Relaxed structures from a DFT study of these cases:
- the reaction O-H* + Si(nPr)(OMe)3 → O-Si(nPr)(OMe)2* + MeOH (Si(nPr)(OMe)3 = trimethoxy(propyl)silane) on amorphous TiO2 with 4.1 OH per nm²
- the reaction Si(nPr)(OMe)3 → Si(nPr)(OMe)2* + OMe* (Si(nPr)(OMe)3 = trimethoxy(propyl)silane) on amorphous TiO2 with 4.1 OH per nm²
- trimethoxy(propyl)silane adsorbed on amorphous TiO2 with 4.1 OH per nm²

They can include metastable forms and reference structures, such as a clean host or a free molecule. Learned potentials proposed many of the starting structures, and made any amorphous part.

A slab (C6H22O78SiTi36), relaxed in r2SCAN+rVV10 with the first 47 atoms held:
143
Lattice="13 0 0 -6.5 11.2583 0 0 0 35" pbc="T T F"
O 7.145 3.862 6
O -3.152 5.491 6.403
O 4.19 3.112 6.476
O 3.922 0.177 6.751
Ti 8.773 4.061 6.781
O -2.293 8.465 6.923
O 9.6 2.466 7.042
Ti 5.65 3.967 7.07
Ti -2.344 6.75 7.476
Ti 3.905 1.723 7.724
O 5.365 5.664 7.66
Ti -2.189 10.043 7.885
O -0.652 6.258 7.987
Ti 9.406 1.253 8.396
O 8.118 4.448 8.43
O 4.618 8.38 8.356
O 4.009 11.092 8.418
O 5.609 2.754 8.466
O 7.615 0.843 8.588
O 2.293 1.978 8.579
O -0.467 9.516 8.633
O -3.709 9.711 8.83
Ti 5.281 6.845 9.042
O 4.681 0.531 9.054
O -3.212 6.684 9.059
O 7.301 7.459 9.077
O 1.489 4.777 9.332
O 6.505 10.214 9.358
Ti 4.756 9.804 9.48
Ti 6.247 1.338 9.596
Ti 8.244 5.801 9.605
Ti 0.102 5.889 9.558
Ti -5.104 9.102 9.731
O 9.808 2.031 9.946
O 3.756 6.204 9.909
Ti 1.299 1.832 10.098
Ti 0.307 9.35 10.187
O 2.165 9.78 10.227
O -0.526 1.768 10.281
O 6.402 5.481 10.282
O 0.693 7.411 10.531
Ti 2.87 4.807 10.566
O -1.097 5.112 10.661
O 4.293 3.589 10.766
O 5.373 8.192 10.752
O -0.17 11.157 10.923
O 1.778 0.325 10.963
O 6.77 2.566 11.074
O 8.903 5.031 11.149
Ti 10.991 1.424 11.198
O 1.808 3.079 11.343
O -1.39 8.981 11.254
O 4.386 10.723 11.276
O -4.389 8.762 11.439
Ti 5.806 4.266 11.456
Ti -2.454 4.943 11.833
Ti 2.667 10.122 11.96
O 1.955 5.513 12.1
O 8.758 0.713 12.154
O 10.692 3.051 12.151
Ti 1.502 7.293 12.3
Ti -2.821 8.571 12.328
O 4.68 5.577 12.394
Ti 5.081 7.49 12.354
O 3.118 8.121 12.375
O 0.925 9.355 12.427
O -2.45 6.753 12.526
Ti -0.753 10.428 12.609
Ti 2.155 0.107 12.728
Ti 7.448 1.837 12.678
O -2.696 10.625 12.718
O 6.819 6.98 12.913
O 11.914 1.191 13.079
Ti 1.883 3.419 13.218
O 6.376 3.897 13.311
O 5.467 8.97 13.436
O 6.259 0.73 13.479
O 2.19 1.667 13.594
O -5.584 10.365 13.614
O -2.216 4.742 13.791
Ti -1.447 2.987 13.879
O 0.485 6.893 13.855
Ti 7.332 8.36 13.931
O -1.21 9.117 13.909
Ti 5.415 10.794 13.905
O 0.265 3.673 13.952
H 0.243 5.959 13.971
O 3.473 10.476 14.013
O 8.381 2.544 14.149
O -3.769 8.166 14.058
O 3.233 4.086 14.239
Ti 4.8 4.966 14.236
Ti -2.944 6.414 14.427
O 4.536 6.677 14.778
H 7.09 0.351 15.026
O 8.518 5.578 15.013
Ti 7.507 4.095 15.061
Ti -0.442 8.276 15.292
O 10.794 2.401 15.381
O 1.321 8.873 15.371
O -1.65 6.848 15.557
O 6.809 8.018 15.598
Ti 2.686 9.998 15.616
O 5.759 11.096 15.625
O 7.829 0.308 15.66
O 5.874 4.478 15.709
Ti 9.086 1.825 15.81
H -3.451 10.105 15.76
H 2.47 0.532 15.916
H 6.581 10.817 16.13
Ti 5.135 7.613 16.293
O 3.856 8.887 16.435
C -3.864 10.852 16.442
O 8.222 3.164 16.556
H 10.836 0.25 16.764
O 9.86 0.286 16.802
O -0.954 9.229 16.777
H 8.703 7.403 16.867
O -5.13 10.413 16.961
H -0.398 9.952 17.082
H 5.325 5.447 17.219
H -3.15 11.015 17.251
O 5.028 6.317 17.543
H 9.645 5.151 17.694
C -4.09 7.842 17.845
H -3.072 8.248 17.779
O 6.12 8.814 18.046
Si -5.275 9.226 18.109
H -2.133 6.03 18.612
C -3.151 5.633 18.652
H 4.412 9.65 18.841
C 8.845 6.748 18.919
H 7.832 6.331 18.953
C 5.202 8.969 19.152
H 9.809 4.864 19.426
H 4.782 7.99 19.374
O -5.091 9.874 19.596
H 2.872 0.068 19.808
H -3.025 9.651 19.814
H -3.972 7.183 19.907
H 5.725 9.365 20.018
C -3.846 10.303 20.127
H -3.912 10.283 21.214

A slab (C6H22O78SiTi36), relaxed in r2SCAN+rVV10 with the first 47 atoms held:
143
Lattice="13 0 0 -6.5 11.2583 0 0 0 35" pbc="T T F"
O 7.145 3.862 6
O -3.152 5.491 6.403
O 4.19 3.112 6.476
O 3.922 0.177 6.751
Ti 8.773 4.061 6.781
O -2.293 8.465 6.923
O 9.6 2.466 7.042
Ti 5.65 3.967 7.07
Ti -2.344 6.75 7.476
Ti 3.905 1.723 7.724
O 5.365 5.664 7.66
Ti -2.189 10.043 7.885
O -0.652 6.258 7.987
Ti 9.406 1.253 8.396
O 8.118 4.448 8.43
O 4.618 8.38 8.356
O 4.009 11.092 8.418
O 5.609 2.754 8.466
O 7.615 0.843 8.588
O 2.293 1.978 8.579
O -0.467 9.516 8.633
O -3.709 9.711 8.83
Ti 5.281 6.845 9.042
O 4.681 0.531 9.054
O -3.212 6.684 9.059
O 7.301 7.459 9.077
O 1.489 4.777 9.332
O 6.505 10.214 9.358
Ti 4.756 9.804 9.48
Ti 6.247 1.338 9.596
Ti 8.244 5.801 9.605
Ti 0.102 5.889 9.558
Ti -5.104 9.102 9.731
O 9.808 2.031 9.946
O 3.756 6.204 9.909
Ti 1.299 1.832 10.098
Ti 0.307 9.35 10.187
O 2.165 9.78 10.227
O -0.526 1.768 10.281
O 6.402 5.481 10.282
O 0.693 7.411 10.531
Ti 2.87 4.807 10.566
O -1.097 5.112 10.661
O 4.293 3.589 10.766
O 5.373 8.192 10.752
O -0.17 11.157 10.923
O 1.778 0.325 10.963
O 6.782 2.569 11.072
Ti 10.99 1.426 11.2
O 8.897 5.047 11.157
O 1.814 3.08 11.337
O -1.379 8.987 11.29
O 4.392 10.72 11.284
Ti 5.81 4.256 11.445
O -4.389 8.747 11.426
Ti -2.456 4.953 11.834
Ti 2.66 10.135 11.961
O 10.684 3.061 12.141
O 1.96 5.514 12.105
O 8.763 0.722 12.161
Ti 1.511 7.297 12.299
Ti -2.843 8.579 12.329
O 4.688 5.577 12.376
Ti 5.079 7.492 12.36
O 3.123 8.123 12.357
O 0.933 9.353 12.435
O -2.437 6.77 12.527
Ti -0.75 10.424 12.63
Ti 2.141 0.088 12.727
Ti 7.453 1.854 12.689
O -2.704 10.611 12.737
O 6.812 6.975 12.968
O 11.91 1.205 13.068
Ti 1.867 3.406 13.205
O 6.349 3.881 13.315
O 6.253 0.753 13.469
O 5.448 8.938 13.495
O 2.118 1.65 13.59
O -5.599 10.328 13.583
O -2.224 4.75 13.782
Ti -1.456 2.997 13.869
O 0.252 3.703 13.922
O 0.5 6.898 13.87
Ti 5.408 10.798 13.889
H 0.257 5.963 13.979
Ti 7.313 8.345 14.006
O -1.153 9.191 14.001
O 3.477 10.484 14.017
O 8.386 2.594 14.145
O -3.772 8.187 14.059
O 3.255 4.005 14.226
Ti 4.783 4.934 14.202
Ti -2.927 6.431 14.422
O 4.374 6.661 14.685
H 7.101 0.37 15.023
O 8.526 5.612 15.009
Ti 7.504 4.148 15.063
Ti -0.361 8.266 15.318
O 10.789 2.439 15.383
O 1.392 8.876 15.412
O -1.636 6.845 15.542
O 7.873 0.346 15.615
Ti 2.715 10.05 15.645
H -3.468 10.192 15.638
O 5.807 11.133 15.574
H 3.059 0.72 15.666
O 5.88 4.63 15.689
O 6.769 8.036 15.688
Ti 9.081 1.873 15.818
H -6.293 11.051 16.003
Ti 5.038 7.572 16.133
H 0.77 2.538 16.278
C -3.58 11.076 16.267
H 0.166 4.966 16.44
O 3.977 8.989 16.43
O 8.193 3.21 16.551
O 9.853 0.346 16.832
H 1.887 4.709 16.775
O -4.895 11.065 16.844
H 10.821 0.33 16.939
O -0.878 9.04 16.891
H -2.814 11.045 17.046
C 0.874 4.508 17.135
C 0.625 3.009 17.257
H -1.673 8.716 17.323
H -0.421 2.829 17.52
H 5.408 5.68 17.53
O 5.028 6.565 17.628
H 2.588 2.539 18.057
H 0.759 5.005 18.101
Si 1.316 0.5 18.331
C 1.536 2.327 18.287
H 6.282 9.325 18.342
H -4.052 9.191 18.536
O 12.751 0.141 18.617
H 4.751 10.029 18.888
C 5.833 10.085 18.99
H 1.36 2.739 19.287
C -3.742 9.735 19.435
O -4.143 11.098 19.393
H -2.655 9.695 19.523
H 6.109 9.878 20.026
H -4.183 9.246 20.306

A slab (C6H22O78SiTi36), relaxed in r2SCAN+rVV10 with the first 47 atoms held:
143
Lattice="13 0 0 -6.5 11.2583 0 0 0 35" pbc="T T F"
O 7.145 3.862 6
O -3.152 5.491 6.403
O 4.19 3.112 6.476
O 3.922 0.177 6.751
Ti 8.773 4.061 6.781
O -2.293 8.465 6.923
O 9.6 2.466 7.042
Ti 5.65 3.967 7.07
Ti -2.344 6.75 7.476
Ti 3.905 1.723 7.724
O 5.365 5.664 7.66
Ti -2.189 10.043 7.885
O -0.652 6.258 7.987
Ti 9.406 1.253 8.396
O 8.118 4.448 8.43
O 4.618 8.38 8.356
O 4.009 11.092 8.418
O 5.609 2.754 8.466
O 7.615 0.843 8.588
O 2.293 1.978 8.579
O -0.467 9.516 8.633
O -3.709 9.711 8.83
Ti 5.281 6.845 9.042
O 4.681 0.531 9.054
O -3.212 6.684 9.059
O 7.301 7.459 9.077
O 1.489 4.777 9.332
O 6.505 10.214 9.358
Ti 4.756 9.804 9.48
Ti 6.247 1.338 9.596
Ti 8.244 5.801 9.605
Ti 0.102 5.889 9.558
Ti -5.104 9.102 9.731
O 9.808 2.031 9.946
O 3.756 6.204 9.909
Ti 1.299 1.832 10.098
Ti 0.307 9.35 10.187
O 2.165 9.78 10.227
O -0.526 1.768 10.281
O 6.402 5.481 10.282
O 0.693 7.411 10.531
Ti 2.87 4.807 10.566
O -1.097 5.112 10.661
O 4.293 3.589 10.766
O 5.373 8.192 10.752
O -0.17 11.157 10.923
O 1.778 0.325 10.963
O 6.782 2.569 11.07
Ti 10.989 1.425 11.2
O 8.9 5.042 11.155
O 1.807 3.08 11.342
O -1.396 8.99 11.257
O 4.388 10.725 11.277
Ti 5.808 4.26 11.445
O -4.39 8.764 11.434
Ti -2.454 4.959 11.838
Ti 2.667 10.118 11.961
O 10.691 3.062 12.147
O 1.96 5.509 12.103
O 8.767 0.718 12.158
Ti 1.501 7.292 12.301
Ti -2.832 8.58 12.334
O 4.683 5.581 12.367
Ti 5.074 7.501 12.364
O 3.12 8.131 12.361
O 0.926 9.363 12.425
O -2.451 6.768 12.532
Ti -0.759 10.433 12.602
Ti 2.14 0.095 12.736
Ti 7.461 1.843 12.674
O -2.703 10.629 12.731
O 6.803 6.979 12.972
O 11.911 1.198 13.086
Ti 1.865 3.409 13.206
O 6.338 3.889 13.318
O 6.254 0.744 13.462
O 5.454 8.958 13.483
O 2.16 1.659 13.598
O -5.597 10.353 13.625
O -2.206 4.76 13.791
O 0.473 6.898 13.828
Ti -1.464 3.002 13.876
O -1.195 9.116 13.901
Ti 5.403 10.805 13.922
O 0.256 3.671 13.955
H 0.222 5.968 13.953
Ti 7.309 8.353 14.006
O 3.475 10.48 14.016
O 8.386 2.596 14.125
O -3.785 8.178 14.069
O 3.242 4.033 14.233
Ti 4.776 4.955 14.194
Ti -2.926 6.442 14.443
O 4.372 6.683 14.661
H 7.097 0.352 14.948
O 8.537 5.589 15.022
Ti 7.491 4.141 15.054
H 4.328 1.86 15.202
Ti -0.438 8.34 15.319
O 10.776 2.435 15.391
O 1.385 8.826 15.381
O 7.847 0.325 15.572
O -1.643 6.876 15.57
Ti 2.675 10.016 15.626
O 5.749 11.127 15.633
O 5.867 4.628 15.686
O 6.751 8.018 15.678
Ti 9.061 1.849 15.794
H 0.102 0.124 16.087
Ti 5.015 7.578 16.133
C 4.542 1.576 16.232
H 1.699 2.744 16.297
H 5.62 1.489 16.382
O 3.958 8.991 16.436
O 3.939 0.301 16.499
O 8.148 3.165 16.539
H -1.527 10.2 16.582
H 0.006 2.376 16.7
H -4.134 9.066 16.74
O -0.954 9.405 16.653
O 9.809 0.326 16.816
H 10.78 0.266 16.839
O 1.293 0.796 16.921
H 4.161 2.346 16.907
C 1.043 2.212 16.989
Si 2.661 0.099 17.521
H 5.372 5.656 17.472
O 4.952 6.521 17.59
C -4.056 9.545 17.723
H 1.205 2.57 18.005
H 7.858 7.04 17.997
H -3.112 9.169 18.14
H 6.829 9.357 18.117
C -5.226 9.111 18.614
O 2.945 0.932 18.894
C 7.83 7.62 18.923
H 5.016 0.677 19.036
H 6.961 7.294 19.496
H 8.731 7.38 19.494
H -5.219 9.681 19.549
C 4.126 0.749 19.669
H 4.233 1.608 20.33
H -2.449 11.1 20.274

A slab (C6H22O78SiTi36), relaxed in r2SCAN+rVV10 with the first 47 atoms held:
143
Lattice="13 0 0 -6.5 11.2583 0 0 0 35" pbc="T T F"
O 7.145 3.862 6
O -3.152 5.491 6.403
O 4.19 3.112 6.476
O 3.922 0.177 6.751
Ti 8.773 4.061 6.781
O -2.293 8.465 6.923
O 9.6 2.466 7.042
Ti 5.65 3.967 7.07
Ti -2.344 6.75 7.476
Ti 3.905 1.723 7.724
O 5.365 5.664 7.66
Ti -2.189 10.043 7.885
O -0.652 6.258 7.987
Ti 9.406 1.253 8.396
O 8.118 4.448 8.43
O 4.618 8.38 8.356
O 4.009 11.092 8.418
O 5.609 2.754 8.466
O 7.615 0.843 8.588
O 2.293 1.978 8.579
O -0.467 9.516 8.633
O -3.709 9.711 8.83
Ti 5.281 6.845 9.042
O 4.681 0.531 9.054
O -3.212 6.684 9.059
O 7.301 7.459 9.077
O 1.489 4.777 9.332
O 6.505 10.214 9.358
Ti 4.756 9.804 9.48
Ti 6.247 1.338 9.596
Ti 8.244 5.801 9.605
Ti 0.102 5.889 9.558
Ti -5.104 9.102 9.731
O 9.808 2.031 9.946
O 3.756 6.204 9.909
Ti 1.299 1.832 10.098
Ti 0.307 9.35 10.187
O 2.165 9.78 10.227
O -0.526 1.768 10.281
O 6.402 5.481 10.282
O 0.693 7.411 10.531
Ti 2.87 4.807 10.566
O -1.097 5.112 10.661
O 4.293 3.589 10.766
O 5.373 8.192 10.752
O -0.17 11.157 10.923
O 1.778 0.325 10.963
O 6.779 2.57 11.082
Ti 10.987 1.423 11.194
O 8.893 5.027 11.151
O 1.806 3.083 11.341
O -1.38 8.981 11.278
O 4.394 10.723 11.275
Ti 5.809 4.256 11.443
O -4.404 8.757 11.428
Ti -2.46 4.947 11.827
Ti 2.667 10.123 11.952
O 10.698 3.054 12.143
O 1.96 5.515 12.101
O 8.778 0.717 12.156
Ti 1.5 7.3 12.301
Ti -2.842 8.581 12.312
O 4.686 5.589 12.366
Ti 5.068 7.504 12.36
O 3.126 8.126 12.367
O 0.945 9.338 12.418
O -2.467 6.765 12.501
Ti 2.162 0.098 12.731
Ti 7.452 1.819 12.68
Ti -0.739 10.376 12.67
O -2.7 10.594 12.746
O 6.797 7.001 12.989
O 11.919 1.197 13.086
Ti 1.872 3.409 13.209
O 6.323 3.9 13.326
O 5.454 8.999 13.449
O 6.27 0.723 13.483
O 2.177 1.664 13.585
O -5.588 10.364 13.613
O -2.236 4.75 13.783
O 0.473 6.888 13.846
Ti -1.458 3.013 13.875
O 0.26 3.689 13.949
H 0.231 5.951 13.94
Ti 5.415 10.818 13.909
O -3.793 8.204 14.035
Ti 7.318 8.388 13.99
O -1.112 9.131 13.984
O 3.485 10.515 14.02
O 8.366 2.593 14.138
O 3.235 4.063 14.236
Ti 4.783 4.953 14.191
Ti -2.983 6.442 14.389
O 4.409 6.705 14.658
H 7.08 0.372 15.048
O 8.473 5.624 15.002
Ti 7.474 4.15 15.058
O 1.383 8.941 15.334
O 10.793 2.426 15.38
Ti -0.363 8.229 15.417
O -1.755 6.895 15.523
O 7.858 0.363 15.635
Ti 2.699 10.078 15.629
O 5.857 4.64 15.697
H 2.152 6.442 15.694
O 6.744 8.179 15.695
O 5.786 11.12 15.662
Ti 9.066 1.888 15.806
Ti 5.04 7.598 16.128
H 6.296 10.428 16.109
H 1.235 4.985 16.172
O 3.96 8.989 16.437
O 8.196 3.229 16.55
C 1.632 5.943 16.508
H 10.816 0.349 16.841
O 9.843 0.37 16.833
O -0.966 9.189 16.824
O 0.537 6.799 16.913
H 2.317 5.782 17.34
H -1.643 8.816 17.406
H 5.39 5.667 17.455
H -2.142 5.207 17.632
O 5.022 6.553 17.602
H -3.423 6.422 17.786
C -2.56 5.979 18.282
H 2.663 8.027 18.323
Si 0.006 6.801 18.501
O -1.611 7.015 18.556
O 0.418 5.304 19.008
H 0.469 9.11 19.042
H -2.882 5.524 19.221
C 2.352 8.081 19.369
C 0.821 8.156 19.448
H 2.741 10.205 19.529
H 2.707 7.154 19.83
H 4.125 9.19 19.941
C 3.04 9.274 20.017
H 0.529 3.834 20.418
C 0.289 4.895 20.362
H 0.487 8.129 20.493
H -0.731 5.045 20.731
H 0.981 5.447 21.006
H 2.778 9.353 21.076

A slab (C6H22O78SiTi36), relaxed in r2SCAN+rVV10 with the first 47 atoms held:
143
Lattice="13 0 0 -6.5 11.2583 0 0 0 35" pbc="T T F"
O 7.145 3.862 6
O -3.152 5.491 6.403
O 4.19 3.112 6.476
O 3.922 0.177 6.751
Ti 8.773 4.061 6.781
O -2.293 8.465 6.923
O 9.6 2.466 7.042
Ti 5.65 3.967 7.07
Ti -2.344 6.75 7.476
Ti 3.905 1.723 7.724
O 5.365 5.664 7.66
Ti -2.189 10.043 7.885
O -0.652 6.258 7.987
Ti 9.406 1.253 8.396
O 8.118 4.448 8.43
O 4.618 8.38 8.356
O 4.009 11.092 8.418
O 5.609 2.754 8.466
O 7.615 0.843 8.588
O 2.293 1.978 8.579
O -0.467 9.516 8.633
O -3.709 9.711 8.83
Ti 5.281 6.845 9.042
O 4.681 0.531 9.054
O -3.212 6.684 9.059
O 7.301 7.459 9.077
O 1.489 4.777 9.332
O 6.505 10.214 9.358
Ti 4.756 9.804 9.48
Ti 6.247 1.338 9.596
Ti 8.244 5.801 9.605
Ti 0.102 5.889 9.558
Ti -5.104 9.102 9.731
O 9.808 2.031 9.946
O 3.756 6.204 9.909
Ti 1.299 1.832 10.098
Ti 0.307 9.35 10.187
O 2.165 9.78 10.227
O -0.526 1.768 10.281
O 6.402 5.481 10.282
O 0.693 7.411 10.531
Ti 2.87 4.807 10.566
O -1.097 5.112 10.661
O 4.293 3.589 10.766
O 5.373 8.192 10.752
O -0.17 11.157 10.923
O 1.778 0.325 10.963
O 6.783 2.568 11.074
Ti 10.988 1.423 11.201
O 8.904 5.038 11.154
O -1.399 8.99 11.241
O 1.813 3.082 11.336
O 4.383 10.726 11.27
Ti 5.808 4.259 11.444
O -4.39 8.776 11.438
Ti -2.451 4.954 11.839
Ti 2.668 10.115 11.961
O 1.959 5.512 12.105
O 8.771 0.718 12.166
O 10.697 3.058 12.151
Ti 1.496 7.291 12.305
Ti -2.82 8.58 12.329
O 4.679 5.584 12.361
Ti 5.065 7.506 12.361
O 3.117 8.135 12.363
O 0.925 9.369 12.428
O -2.453 6.766 12.528
Ti -0.758 10.441 12.599
Ti 2.136 0.076 12.734
Ti 7.467 1.845 12.677
O -2.699 10.634 12.72
O 6.79 6.976 12.979
O 11.888 1.179 13.102
Ti 1.874 3.395 13.198
O 6.336 3.894 13.319
O 6.259 0.744 13.467
O 5.45 8.972 13.469
O 2.148 1.644 13.583
O -5.6 10.344 13.642
O -2.199 4.76 13.795
O 0.482 6.935 13.843
Ti -1.462 2.999 13.882
O 0.26 3.66 13.93
O -1.213 9.092 13.86
H 0.241 6.006 13.993
Ti 7.307 8.348 14.007
O 3.468 10.466 14.038
Ti 5.407 10.799 13.957
O 8.39 2.611 14.123
O -3.791 8.173 14.069
O 3.26 4.007 14.219
Ti 4.773 4.957 14.185
Ti -2.921 6.443 14.44
O 4.337 6.682 14.656
H 7.095 0.376 14.958
O 8.541 5.6 15.018
Ti 7.489 4.158 15.052
Ti -0.504 8.396 15.345
O 10.779 2.437 15.398
O 1.305 8.88 15.483
O 7.854 0.35 15.572
H 4.866 1.985 15.597
O -1.65 6.892 15.581
Ti 2.66 10.028 15.648
O 5.871 4.669 15.68
O 6.712 8.031 15.673
O 5.786 11.136 15.67
Ti 9.062 1.868 15.795
H 1.219 2.303 15.933
H 1.039 4.934 16.004
Ti 4.987 7.559 16.132
H 6.585 10.885 16.2
O 3.933 8.974 16.442
O 8.143 3.184 16.536
O 3.773 0.546 16.597
C 4.85 1.495 16.573
O -1.164 9.495 16.586
H -1.827 10.212 16.587
H 5.785 0.959 16.737
O 9.82 0.333 16.809
H 10.794 0.287 16.816
H 3.072 3.747 16.824
H -4.031 8.963 16.864
C 1.441 2.334 17.004
C 1.272 4.884 17.069
O -5.038 10.753 17.219
H 1.792 5.804 17.348
H 4.744 2.249 17.355
C 2.13 3.661 17.372
Si 2.406 0.827 17.465
H 0.463 2.275 17.501
H 5.357 5.65 17.487
H 0.323 4.848 17.611
O 4.956 6.524 17.609
C -4.547 9.475 17.677
H 7.603 8.876 17.994
H 2.397 3.657 18.434
H -3.859 9.614 18.514
O 2.91 0.892 19.017
H 1.438 2.023 19.973
C 2.03 1.113 20.11
H 1.349 0.267 20.243
H 2.633 1.223 21.011

A slab (C6H22O78SiTi36), relaxed in r2SCAN+rVV10 with the first 47 atoms held:
143
Lattice="13 0 0 -6.5 11.2583 0 0 0 35" pbc="T T F"
O 7.145 3.862 6
O -3.152 5.491 6.403
O 4.19 3.112 6.476
O 3.922 0.177 6.751
Ti 8.773 4.061 6.781
O -2.293 8.465 6.923
O 9.6 2.466 7.042
Ti 5.65 3.967 7.07
Ti -2.344 6.75 7.476
Ti 3.905 1.723 7.724
O 5.365 5.664 7.66
Ti -2.189 10.043 7.885
O -0.652 6.258 7.987
Ti 9.406 1.253 8.396
O 8.118 4.448 8.43
O 4.618 8.38 8.356
O 4.009 11.092 8.418
O 5.609 2.754 8.466
O 7.615 0.843 8.588
O 2.293 1.978 8.579
O -0.467 9.516 8.633
O -3.709 9.711 8.83
Ti 5.281 6.845 9.042
O 4.681 0.531 9.054
O -3.212 6.684 9.059
O 7.301 7.459 9.077
O 1.489 4.777 9.332
O 6.505 10.214 9.358
Ti 4.756 9.804 9.48
Ti 6.247 1.338 9.596
Ti 8.244 5.801 9.605
Ti 0.102 5.889 9.558
Ti -5.104 9.102 9.731
O 9.808 2.031 9.946
O 3.756 6.204 9.909
Ti 1.299 1.832 10.098
Ti 0.307 9.35 10.187
O 2.165 9.78 10.227
O -0.526 1.768 10.281
O 6.402 5.481 10.282
O 0.693 7.411 10.531
Ti 2.87 4.807 10.566
O -1.097 5.112 10.661
O 4.293 3.589 10.766
O 5.373 8.192 10.752
O -0.17 11.157 10.923
O 1.778 0.325 10.963
O 6.779 2.571 11.08
O 8.894 5.025 11.15
Ti 10.989 1.422 11.195
O 1.806 3.083 11.34
O -1.379 8.978 11.288
O 4.392 10.724 11.274
Ti 5.809 4.258 11.443
O -4.409 8.752 11.428
Ti -2.459 4.946 11.828
Ti 2.668 10.12 11.954
O 10.704 3.053 12.146
O 1.965 5.514 12.103
O 8.777 0.711 12.16
Ti 1.497 7.299 12.299
Ti -2.85 8.578 12.311
O 4.693 5.593 12.37
Ti 5.073 7.509 12.362
O 3.127 8.125 12.375
O 0.943 9.338 12.416
O -2.471 6.762 12.504
Ti 2.164 0.102 12.733
Ti 7.449 1.816 12.676
Ti -0.742 10.378 12.67
O -2.703 10.586 12.745
O 6.801 7.007 12.994
O 11.931 1.196 13.082
Ti 1.88 3.413 13.207
O 6.332 3.903 13.324
O 5.46 9.007 13.447
O 6.261 0.728 13.478
O 2.189 1.667 13.584
O -5.582 10.37 13.62
O -2.235 4.748 13.786
O 0.447 6.885 13.823
Ti -1.45 3.017 13.877
H 0.213 5.948 13.933
Ti 5.416 10.824 13.917
O 0.271 3.69 13.951
O -3.791 8.206 14.034
Ti 7.321 8.396 13.995
O -1.099 9.161 14.015
O 3.494 10.517 14.029
O 8.361 2.581 14.139
O 3.25 4.063 14.231
Ti 4.8 4.948 14.193
Ti -2.987 6.438 14.393
O 4.439 6.7 14.675
H 7.075 0.351 15.048
O 8.47 5.619 15.01
Ti 7.485 4.136 15.065
O 1.413 8.902 15.299
O 10.792 2.389 15.359
Ti -0.361 8.232 15.419
O -1.769 6.901 15.528
O 7.856 0.337 15.632
H 2.193 6.593 15.582
Ti 2.698 10.053 15.631
O 5.863 4.607 15.704
O 6.749 8.197 15.704
O 5.792 11.12 15.675
Ti 9.068 1.861 15.798
Ti 5.053 7.598 16.148
H 6.31 10.423 16.106
H 1.627 5.019 16.188
C 1.79 6.068 16.441
O 3.952 8.969 16.464
O 8.217 3.212 16.552
H 10.82 0.325 16.82
O 9.847 0.358 16.833
O 0.53 6.692 16.782
O -0.899 9.174 16.852
H 2.488 6.151 17.276
O -0.803 4.524 17.444
H 5.428 5.646 17.425
H -0.812 2.489 17.621
O 5.061 6.527 17.606
H -3.351 7.492 17.635
H -1.198 8.687 17.638
H -3.098 5.741 17.743
Si -0.305 5.953 18.034
C -1.11 3.36 18.203
C -2.931 6.694 18.249
H 10.814 3.308 18.392
O -1.534 6.942 18.448
H 1.989 7.603 18.956
H -0.58 3.349 19.16
H -3.421 6.686 19.222
H 1.638 5.087 19.254
C 0.855 5.825 19.47
C 1.496 7.174 19.835
H 0.71 7.882 20.115
H 0.31 5.435 20.338
H 3.33 6.389 20.674
C 2.51 7.05 20.965
H 2.939 8.019 21.222
H 2.046 6.636 21.863
